Relaxed surfaces of MgAl2O4 (Fd-3m)

Miller indices refer to the conventional cell with roughly a = 8.1 Å. A slab's termination, or an adsorbate's site, needn't be the most stable one. Unless it was free, the lattice is the bulk crystal's, which may come from another functional.

A (110) slab (24 Al, 12 Mg and 48 O atoms), relaxed in r2SCAN with the first 40 atoms held:
84
Lattice="8.0847 0 0 0 11.4335 0 0 0 22.8951" pbc="T T F"
O 0.11 1.429 9.863
O 7.975 4.288 9.863
O 0.11 7.146 9.863
O 7.975 10.004 9.863
Al 2.021 1.429 10.018
Al 6.064 4.288 10.018
Al 2.021 7.146 10.018
Al 6.064 10.004 10.018
O 3.933 1.429 10.174
O 4.152 4.288 10.174
O 3.933 7.146 10.174
O 4.152 10.004 10.174
Al 4.042 0 11.448
O 2.131 0.155 11.448
Mg 7.074 1.429 11.448
O 2.131 2.703 11.448
Al 4.042 2.858 11.448
O 5.954 3.014 11.448
Mg 1.011 4.288 11.448
O 5.954 5.561 11.448
Al 4.042 5.717 11.448
O 2.131 5.872 11.448
Mg 7.074 7.146 11.448
O 2.131 8.42 11.448
Al 4.042 8.575 11.448
O 5.954 8.73 11.448
Mg 1.011 10.004 11.448
O 5.954 11.278 11.448
O 3.933 1.429 12.721
O 4.152 4.288 12.721
O 3.933 7.146 12.721
O 4.152 10.004 12.721
Al 2.021 1.429 12.877
Al 6.064 4.288 12.877
Al 2.021 7.146 12.877
Al 6.064 10.004 12.877
O 0.11 1.429 13.032
O 7.975 4.288 13.032
O 0.11 7.146 13.032
O 7.975 10.004 13.032
O 3.629 6.844 6.981
O 4.504 10.858 7.166
O 0.198 7.115 7.285
O 7.878 10.117 7.28
Al 2.014 7.088 7.395
Al 6.078 10.225 7.43
Mg 4.965 7.061 8.37
Mg 3.126 10.138 8.395
Mg 5.03 1.301 8.497
Al 8.079 8.605 8.45
O 6.114 8.755 8.519
O 1.727 2.82 8.564
O 6.289 2.86 8.583
O 1.922 8.481 8.573
O 1.879 0.128 8.708
Mg 2.941 4.286 8.659
O 6.207 5.602 8.686
O 1.784 5.79 8.664
Al 7.945 5.874 8.675
Al 0.146 11.309 8.709
O 6.368 11.41 8.768
Al 8.048 2.851 8.865
Al 8.048 0.008 14.03
O 6.368 2.882 14.127
O 1.879 2.731 14.187
Al 0.146 2.982 14.186
Al 7.945 8.418 14.22
O 1.784 8.502 14.231
O 6.207 8.69 14.209
Mg 2.941 10.006 14.236
O 1.727 0.039 14.331
O 1.922 5.811 14.322
O 6.289 11.432 14.313
Mg 5.03 1.558 14.398
O 6.114 5.537 14.376
Al 8.079 5.687 14.445
Mg 3.126 4.154 14.5
Mg 4.965 7.231 14.525
Al 6.078 4.067 15.465
Al 2.014 7.204 15.5
O 7.878 4.175 15.615
O 0.198 7.177 15.61
O 4.504 3.434 15.729
O 3.629 7.448 15.914

A (110) slab with OH added as an adsorbate (24 Al, 1 H, 12 Mg and 49 O atoms, net moment 1 μB), relaxed in r2SCAN with the first 50 atoms held:
86
Lattice="8.0847 0 0 0 11.4335 0 0 0 22.8951" pbc="T T F"
O 3.629 6.844 5.731
O 4.504 10.858 5.916
O 0.198 7.115 6.035
O 7.878 10.117 6.03
Al 2.014 7.088 6.145
Al 6.078 10.225 6.18
Mg 4.965 7.061 7.12
Mg 3.126 10.138 7.145
Mg 5.03 1.301 7.247
Al 8.079 8.605 7.2
O 1.727 2.82 7.314
O 6.289 2.86 7.333
O 1.922 8.481 7.323
O 6.114 8.755 7.269
Mg 2.941 4.286 7.409
O 6.207 5.602 7.436
O 1.784 5.79 7.414
Al 7.945 5.874 7.425
O 1.879 0.128 7.458
Al 0.146 11.309 7.459
O 6.368 11.41 7.518
Al 8.048 2.851 7.615
O 0.11 1.429 8.613
O 7.975 4.288 8.613
O 0.11 7.146 8.613
O 7.975 10.004 8.613
Al 2.021 1.429 8.768
Al 6.064 4.288 8.768
Al 2.021 7.146 8.768
Al 6.064 10.004 8.768
O 3.933 1.429 8.924
O 4.152 4.288 8.924
O 3.933 7.146 8.924
O 4.152 10.004 8.924
Al 4.042 0 10.198
O 2.131 0.155 10.198
Mg 7.074 1.429 10.198
O 2.131 2.703 10.198
Al 4.042 2.858 10.198
O 5.954 3.014 10.198
Mg 1.011 4.288 10.198
O 5.954 5.561 10.198
Al 4.042 5.717 10.198
O 2.131 5.872 10.198
Mg 7.074 7.146 10.198
O 2.131 8.42 10.198
Al 4.042 8.575 10.198
O 5.954 8.73 10.198
Mg 1.011 10.004 10.198
O 5.954 11.278 10.198
O 3.934 1.428 11.49
O 4.154 4.286 11.488
Al 2.026 7.128 11.548
O 3.92 7.151 11.496
O 4.134 10.008 11.518
Al 6.078 4.33 11.58
Al 2.049 1.433 11.671
O 0.15 1.498 11.731
O 0.136 7.003 11.719
Al 6.021 10.009 11.715
O 7.995 4.328 11.806
O 7.973 10.029 11.845
O 1.717 8.527 12.805
Al 8.015 0.137 12.901
O 6.218 3.003 12.945
Al 7.955 8.411 12.854
O 6.221 8.648 12.927
O 1.854 0.01 12.996
Mg 5.139 1.45 12.98
O 1.928 2.757 12.973
O 6.215 11.356 12.977
Al 0.083 2.914 13.093
O 6.148 5.65 13.056
O 2.007 5.886 13.117
Al 0.024 5.713 13.161
Mg 4.953 7.268 13.248
Mg 3.105 9.792 13.175
Mg 3.15 4.254 13.262
Al 6.076 4.277 14.228
Al 2.003 7.365 14.161
O 7.994 1.405 14.281
O 0.217 7.252 14.311
O 7.871 4.293 14.369
O 3.558 8.059 14.449
O 4.453 4.084 14.71
H 0.635 1.414 14.909

A (110) slab with OH added as an adsorbate (24 Al, 1 H, 12 Mg and 49 O atoms, net moment 1 μB), relaxed in r2SCAN with the first 50 atoms held:
86
Lattice="8.0847 0 0 0 11.4335 0 0 0 22.8951" pbc="T T F"
O 3.629 6.844 5.731
O 4.504 10.858 5.916
O 0.198 7.115 6.035
O 7.878 10.117 6.03
Al 2.014 7.088 6.145
Al 6.078 10.225 6.18
Mg 4.965 7.061 7.12
Mg 3.126 10.138 7.145
Mg 5.03 1.301 7.247
Al 8.079 8.605 7.2
O 1.727 2.82 7.314
O 6.289 2.86 7.333
O 1.922 8.481 7.323
O 6.114 8.755 7.269
Mg 2.941 4.286 7.409
O 6.207 5.602 7.436
O 1.784 5.79 7.414
Al 7.945 5.874 7.425
O 1.879 0.128 7.458
Al 0.146 11.309 7.459
O 6.368 11.41 7.518
Al 8.048 2.851 7.615
O 0.11 1.429 8.613
O 7.975 4.288 8.613
O 0.11 7.146 8.613
O 7.975 10.004 8.613
Al 2.021 1.429 8.768
Al 6.064 4.288 8.768
Al 2.021 7.146 8.768
Al 6.064 10.004 8.768
O 3.933 1.429 8.924
O 4.152 4.288 8.924
O 3.933 7.146 8.924
O 4.152 10.004 8.924
Al 4.042 0 10.198
O 2.131 0.155 10.198
Mg 7.074 1.429 10.198
O 2.131 2.703 10.198
Al 4.042 2.858 10.198
O 5.954 3.014 10.198
Mg 1.011 4.288 10.198
O 5.954 5.561 10.198
Al 4.042 5.717 10.198
O 2.131 5.872 10.198
Mg 7.074 7.146 10.198
O 2.131 8.42 10.198
Al 4.042 8.575 10.198
O 5.954 8.73 10.198
Mg 1.011 10.004 10.198
O 5.954 11.278 10.198
O 3.943 1.431 11.511
O 4.15 4.287 11.493
O 3.93 7.142 11.504
O 4.142 10.007 11.526
Al 6.032 4.307 11.561
Al 2.056 7.138 11.563
Al 2.071 1.473 11.733
O 7.918 4.358 11.727
O 0.175 7.074 11.733
Al 6.013 9.941 11.726
O 0.093 1.569 11.758
O 7.991 9.858 11.762
Al 8.069 11.429 12.608
Al 0.093 3.037 12.934
Al 7.992 8.394 12.938
O 6.391 11.324 12.95
O 1.659 0.095 12.972
O 1.857 2.808 12.992
O 6.177 2.921 13.048
O 6.168 5.617 13.006
O 1.921 5.811 13.007
O 6.229 8.608 12.985
Al 0.003 5.717 13.098
O 1.923 8.518 13.064
Mg 5.06 1.229 13.156
Mg 3.108 4.247 13.229
Mg 4.978 7.18 13.232
Mg 3.049 10.227 13.164
Al 6.082 4.292 14.214
Al 2.005 7.136 14.215
O 3.984 0.111 14.343
O 7.875 4.265 14.317
O 0.215 7.163 14.32
O 4.423 4.343 14.727
O 3.664 7.067 14.738
H 3.242 0.549 14.769

A (110) slab with OH added as an adsorbate (24 Al, 1 H, 12 Mg and 49 O atoms, net moment 1 μB), relaxed in r2SCAN with the first 50 atoms held:
86
Lattice="8.0847 0 0 0 11.4335 0 0 0 22.8951" pbc="T T F"
O 3.629 6.844 5.731
O 4.504 10.858 5.916
O 0.198 7.115 6.035
O 7.878 10.117 6.03
Al 2.014 7.088 6.145
Al 6.078 10.225 6.18
Mg 4.965 7.061 7.12
Mg 3.126 10.138 7.145
Mg 5.03 1.301 7.247
Al 8.079 8.605 7.2
O 1.727 2.82 7.314
O 6.289 2.86 7.333
O 1.922 8.481 7.323
O 6.114 8.755 7.269
Mg 2.941 4.286 7.409
O 6.207 5.602 7.436
O 1.784 5.79 7.414
Al 7.945 5.874 7.425
O 1.879 0.128 7.458
Al 0.146 11.309 7.459
O 6.368 11.41 7.518
Al 8.048 2.851 7.615
O 0.11 1.429 8.613
O 7.975 4.288 8.613
O 0.11 7.146 8.613
O 7.975 10.004 8.613
Al 2.021 1.429 8.768
Al 6.064 4.288 8.768
Al 2.021 7.146 8.768
Al 6.064 10.004 8.768
O 3.933 1.429 8.924
O 4.152 4.288 8.924
O 3.933 7.146 8.924
O 4.152 10.004 8.924
Al 4.042 0 10.198
O 2.131 0.155 10.198
Mg 7.074 1.429 10.198
O 2.131 2.703 10.198
Al 4.042 2.858 10.198
O 5.954 3.014 10.198
Mg 1.011 4.288 10.198
O 5.954 5.561 10.198
Al 4.042 5.717 10.198
O 2.131 5.872 10.198
Mg 7.074 7.146 10.198
O 2.131 8.42 10.198
Al 4.042 8.575 10.198
O 5.954 8.73 10.198
Mg 1.011 10.004 10.198
O 5.954 11.278 10.198
O 3.954 1.408 11.538
O 4.159 4.277 11.508
Al 6.035 4.311 11.546
O 3.926 7.152 11.483
O 4.143 10.015 11.544
Al 2.021 7.088 11.563
Al 2.097 1.45 11.732
O 0.186 1.498 11.728
O 7.948 4.45 11.707
Al 6.01 10.006 11.742
O 0.084 7.054 11.751
O 7.955 9.922 11.802
Al 8.081 0.021 12.704
O 6.412 2.917 12.786
Al 0.166 3.062 12.838
Al 7.951 8.37 12.947
O 1.77 8.459 12.859
O 6.332 0.019 13.04
O 1.892 2.789 12.974
O 1.935 5.829 12.952
O 6.212 8.673 13.023
O 1.739 0.031 13.072
Al 8.069 5.708 13.132
Mg 2.952 9.947 13.094
Mg 5.076 1.603 13.174
O 6.051 5.561 13.152
Mg 4.944 7.26 13.156
Mg 3.101 4.199 13.533
Al 6.112 4.047 14.158
O 7.898 4.211 14.294
Al 2.019 6.977 14.344
O 0.214 7.162 14.337
O 3.373 8.194 14.28
O 4.614 3.275 14.507
O 2.832 5.67 15.236
H 3.098 5.58 16.148

A (110) slab (24 Al, 12 Mg and 48 O atoms), relaxed in r2SCAN with the first 50 atoms held:
84
Lattice="8.0847 0 0 0 11.4335 0 0 0 22.8951" pbc="T T F"
O 3.629 6.844 5.731
O 4.504 10.858 5.916
O 0.198 7.115 6.035
O 7.878 10.117 6.03
Al 2.014 7.088 6.145
Al 6.078 10.225 6.18
Mg 4.965 7.061 7.12
Mg 3.126 10.138 7.145
Mg 5.03 1.301 7.247
Al 8.079 8.605 7.2
O 1.727 2.82 7.314
O 6.289 2.86 7.333
O 1.922 8.481 7.323
O 6.114 8.755 7.269
Mg 2.941 4.286 7.409
O 6.207 5.602 7.436
O 1.784 5.79 7.414
Al 7.945 5.874 7.425
O 1.879 0.128 7.458
Al 0.146 11.309 7.459
O 6.368 11.41 7.518
Al 8.048 2.851 7.615
O 0.11 1.429 8.613
O 7.975 4.288 8.613
O 0.11 7.146 8.613
O 7.975 10.004 8.613
Al 2.021 1.429 8.768
Al 6.064 4.288 8.768
Al 2.021 7.146 8.768
Al 6.064 10.004 8.768
O 3.933 1.429 8.924
O 4.152 4.288 8.924
O 3.933 7.146 8.924
O 4.152 10.004 8.924
Al 4.042 0 10.198
O 2.131 0.155 10.198
Mg 7.074 1.429 10.198
O 2.131 2.703 10.198
Al 4.042 2.858 10.198
O 5.954 3.014 10.198
Mg 1.011 4.288 10.198
O 5.954 5.561 10.198
Al 4.042 5.717 10.198
O 2.131 5.872 10.198
Mg 7.074 7.146 10.198
O 2.131 8.42 10.198
Al 4.042 8.575 10.198
O 5.954 8.73 10.198
Mg 1.011 10.004 10.198
O 5.954 11.278 10.198
O 3.953 1.418 11.537
O 4.163 4.279 11.491
O 3.916 7.151 11.502
O 4.131 10.017 11.546
Al 6.066 4.326 11.552
Al 2.019 7.119 11.552
Al 2.088 1.408 11.735
O 0.175 1.486 11.74
O 7.979 4.436 11.736
O 0.108 6.993 11.741
O 7.911 9.943 11.745
Al 5.997 10.008 11.725
Al 8.082 11.431 12.703
O 6.397 2.925 12.815
O 1.686 8.509 12.819
Al 0.159 3.046 12.86
Al 7.927 8.384 12.863
O 1.885 2.76 12.965
O 6.202 8.669 12.969
O 6.332 0.013 13.051
O 6.076 5.574 13.137
O 2.011 5.853 13.14
O 1.75 11.417 13.052
Mg 5.093 1.569 13.154
Al 0.001 5.716 13.194
Mg 3.001 9.854 13.167
Mg 3.157 4.149 13.26
Mg 4.929 7.28 13.259
Al 6.097 4.086 14.168
Al 1.987 7.342 14.168
O 7.892 4.212 14.321
O 0.194 7.218 14.324
O 4.548 3.413 14.479
O 3.537 8.016 14.477

A (110) slab with OH added as an adsorbate (24 Al, 1 H, 12 Mg and 49 O atoms, net moment 1 μB), relaxed in HSE06+D4 with the first 50 atoms held:
86
Lattice="8.0847 0 0 0 11.4335 0 0 0 22.8951" pbc="T T F"
O 3.629 6.844 5.731
O 4.504 10.858 5.916
O 0.198 7.115 6.035
O 7.878 10.117 6.03
Al 2.014 7.088 6.145
Al 6.078 10.225 6.18
Mg 4.965 7.061 7.12
Mg 3.126 10.138 7.145
Mg 5.03 1.301 7.247
Al 8.079 8.605 7.2
O 1.727 2.82 7.314
O 6.289 2.86 7.333
O 1.922 8.481 7.323
O 6.114 8.755 7.269
Mg 2.941 4.286 7.409
O 6.207 5.602 7.436
O 1.784 5.79 7.414
Al 7.945 5.874 7.425
O 1.879 0.128 7.458
Al 0.146 11.309 7.459
O 6.368 11.41 7.518
Al 8.048 2.851 7.615
O 0.11 1.429 8.613
O 7.975 4.288 8.613
O 0.11 7.146 8.613
O 7.975 10.004 8.613
Al 2.021 1.429 8.768
Al 6.064 4.288 8.768
Al 2.021 7.146 8.768
Al 6.064 10.004 8.768
O 3.933 1.429 8.924
O 4.152 4.288 8.924
O 3.933 7.146 8.924
O 4.152 10.004 8.924
Al 4.042 0 10.198
O 2.131 0.155 10.198
Mg 7.074 1.429 10.198
O 2.131 2.703 10.198
Al 4.042 2.858 10.198
O 5.954 3.014 10.198
Mg 1.011 4.288 10.198
O 5.954 5.561 10.198
Al 4.042 5.717 10.198
O 2.131 5.872 10.198
Mg 7.074 7.146 10.198
O 2.131 8.42 10.198
Al 4.042 8.575 10.198
O 5.954 8.73 10.198
Mg 1.011 10.004 10.198
O 5.954 11.278 10.198
O 3.929 1.428 11.497
O 4.16 4.28 11.471
Al 6.1 4.304 11.54
Al 2.02 7.117 11.532
O 3.916 7.15 11.492
O 4.118 9.99 11.506
Al 2.056 1.463 11.614
O 0.186 1.442 11.688
O 0.125 7.005 11.722
Al 5.992 10.029 11.705
O 8.018 4.369 11.776
O 7.964 10.051 11.878
O 6.36 2.929 12.783
O 1.72 8.518 12.804
Al 7.873 0.162 12.873
Al 7.947 8.404 12.85
O 6.208 8.65 12.918
O 6.1 11.413 12.947
O 1.92 2.682 12.957
Al 0.132 2.897 13.018
O 1.844 11.353 13.018
Mg 5.027 1.611 13.124
O 6.095 5.566 13.095
O 2.019 5.841 13.11
Mg 3.14 4.139 13.205
Al 0.014 5.676 13.155
Mg 4.98 7.219 13.204
Mg 3.217 9.651 13.191
Al 6.09 4.084 14.135
Al 2 7.318 14.126
O 7.995 1.359 14.249
O 7.871 4.233 14.334
O 0.217 7.219 14.289
O 4.521 3.461 14.447
O 3.572 7.978 14.418
H 0.655 1.367 14.849

A (110) slab with OH added as an adsorbate (24 Al, 1 H, 12 Mg and 49 O atoms, net moment 1 μB), relaxed in HSE06+D4 with the first 50 atoms held:
86
Lattice="8.0847 0 0 0 11.4335 0 0 0 22.8951" pbc="T T F"
O 3.629 6.844 5.731
O 4.504 10.858 5.916
O 0.198 7.115 6.035
O 7.878 10.117 6.03
Al 2.014 7.088 6.145
Al 6.078 10.225 6.18
Mg 4.965 7.061 7.12
Mg 3.126 10.138 7.145
Mg 5.03 1.301 7.247
Al 8.079 8.605 7.2
O 1.727 2.82 7.314
O 6.289 2.86 7.333
O 1.922 8.481 7.323
O 6.114 8.755 7.269
Mg 2.941 4.286 7.409
O 6.207 5.602 7.436
O 1.784 5.79 7.414
Al 7.945 5.874 7.425
O 1.879 0.128 7.458
Al 0.146 11.309 7.459
O 6.368 11.41 7.518
Al 8.048 2.851 7.615
O 0.11 1.429 8.613
O 7.975 4.288 8.613
O 0.11 7.146 8.613
O 7.975 10.004 8.613
Al 2.021 1.429 8.768
Al 6.064 4.288 8.768
Al 2.021 7.146 8.768
Al 6.064 10.004 8.768
O 3.933 1.429 8.924
O 4.152 4.288 8.924
O 3.933 7.146 8.924
O 4.152 10.004 8.924
Al 4.042 0 10.198
O 2.131 0.155 10.198
Mg 7.074 1.429 10.198
O 2.131 2.703 10.198
Al 4.042 2.858 10.198
O 5.954 3.014 10.198
Mg 1.011 4.288 10.198
O 5.954 5.561 10.198
Al 4.042 5.717 10.198
O 2.131 5.872 10.198
Mg 7.074 7.146 10.198
O 2.131 8.42 10.198
Al 4.042 8.575 10.198
O 5.954 8.73 10.198
Mg 1.011 10.004 10.198
O 5.954 11.278 10.198
O 3.941 1.433 11.501
O 4.151 4.287 11.48
Al 6.031 4.306 11.544
Al 2.057 7.138 11.545
O 3.929 7.142 11.492
O 4.145 10.005 11.515
Al 2.067 1.478 11.718
O 0.089 1.571 11.747
O 7.914 4.356 11.704
O 0.18 7.075 11.71
Al 6.016 9.938 11.711
O 7.995 9.855 11.751
Al 8.07 11.429 12.584
O 1.654 0.098 12.95
Al 0.086 3.044 12.91
Al 7.996 8.388 12.913
O 6.397 11.321 12.928
O 1.848 2.814 12.97
O 6.17 2.929 13.027
O 6.179 5.626 12.964
O 1.914 5.805 12.971
O 1.932 8.511 13.045
O 6.237 8.603 12.962
Mg 5.071 1.225 13.124
Al 0.003 5.716 13.061
Mg 3.039 10.233 13.13
Mg 3.101 4.249 13.197
Mg 4.989 7.174 13.196
Al 6.072 4.312 14.174
Al 2.009 7.119 14.176
O 3.983 0.111 14.3
O 7.863 4.273 14.285
O 0.223 7.159 14.288
H 3.25 0.556 14.727
O 4.414 4.414 14.679
O 3.672 7.018 14.696

A (110) slab (24 Al, 12 Mg and 48 O atoms), relaxed in HSE06+D4 with the first 50 atoms held:
84
Lattice="8.0847 0 0 0 11.4335 0 0 0 22.8951" pbc="T T F"
O 3.629 6.844 5.731
O 4.504 10.858 5.916
O 0.198 7.115 6.035
O 7.878 10.117 6.03
Al 2.014 7.088 6.145
Al 6.078 10.225 6.18
Mg 4.965 7.061 7.12
Mg 3.126 10.138 7.145
Mg 5.03 1.301 7.247
Al 8.079 8.605 7.2
O 1.727 2.82 7.314
O 6.289 2.86 7.333
O 1.922 8.481 7.323
O 6.114 8.755 7.269
Mg 2.941 4.286 7.409
O 6.207 5.602 7.436
O 1.784 5.79 7.414
Al 7.945 5.874 7.425
O 1.879 0.128 7.458
Al 0.146 11.309 7.459
O 6.368 11.41 7.518
Al 8.048 2.851 7.615
O 0.11 1.429 8.613
O 7.975 4.288 8.613
O 0.11 7.146 8.613
O 7.975 10.004 8.613
Al 2.021 1.429 8.768
Al 6.064 4.288 8.768
Al 2.021 7.146 8.768
Al 6.064 10.004 8.768
O 3.933 1.429 8.924
O 4.152 4.288 8.924
O 3.933 7.146 8.924
O 4.152 10.004 8.924
Al 4.042 0 10.198
O 2.131 0.155 10.198
Mg 7.074 1.429 10.198
O 2.131 2.703 10.198
Al 4.042 2.858 10.198
O 5.954 3.014 10.198
Mg 1.011 4.288 10.198
O 5.954 5.561 10.198
Al 4.042 5.717 10.198
O 2.131 5.872 10.198
Mg 7.074 7.146 10.198
O 2.131 8.42 10.198
Al 4.042 8.575 10.198
O 5.954 8.73 10.198
Mg 1.011 10.004 10.198
O 5.954 11.278 10.198
O 3.953 1.42 11.528
O 4.163 4.279 11.478
Al 6.065 4.327 11.535
Al 2.019 7.116 11.536
O 3.915 7.151 11.489
O 4.133 10.017 11.536
Al 2.085 1.411 11.715
O 0.174 1.489 11.722
O 7.976 4.438 11.714
O 0.11 6.991 11.72
O 7.913 9.94 11.73
Al 6 10.009 11.71
Al 8.082 11.431 12.675
O 6.405 2.923 12.786
Al 0.158 3.051 12.831
Al 7.927 8.378 12.837
O 1.682 8.506 12.798
O 1.878 2.764 12.939
O 6.207 8.664 12.945
O 6.338 0.014 13.023
O 1.744 11.42 13.026
Mg 5.102 1.576 13.125
O 6.075 5.573 13.104
O 2.006 5.85 13.104
Mg 2.983 9.86 13.124
Mg 3.153 4.147 13.227
Al 0.002 5.715 13.159
Mg 4.931 7.281 13.23
Al 6.099 4.088 14.127
Al 1.986 7.332 14.132
O 7.888 4.214 14.286
O 0.196 7.209 14.29
O 4.552 3.414 14.43
O 3.534 7.988 14.451
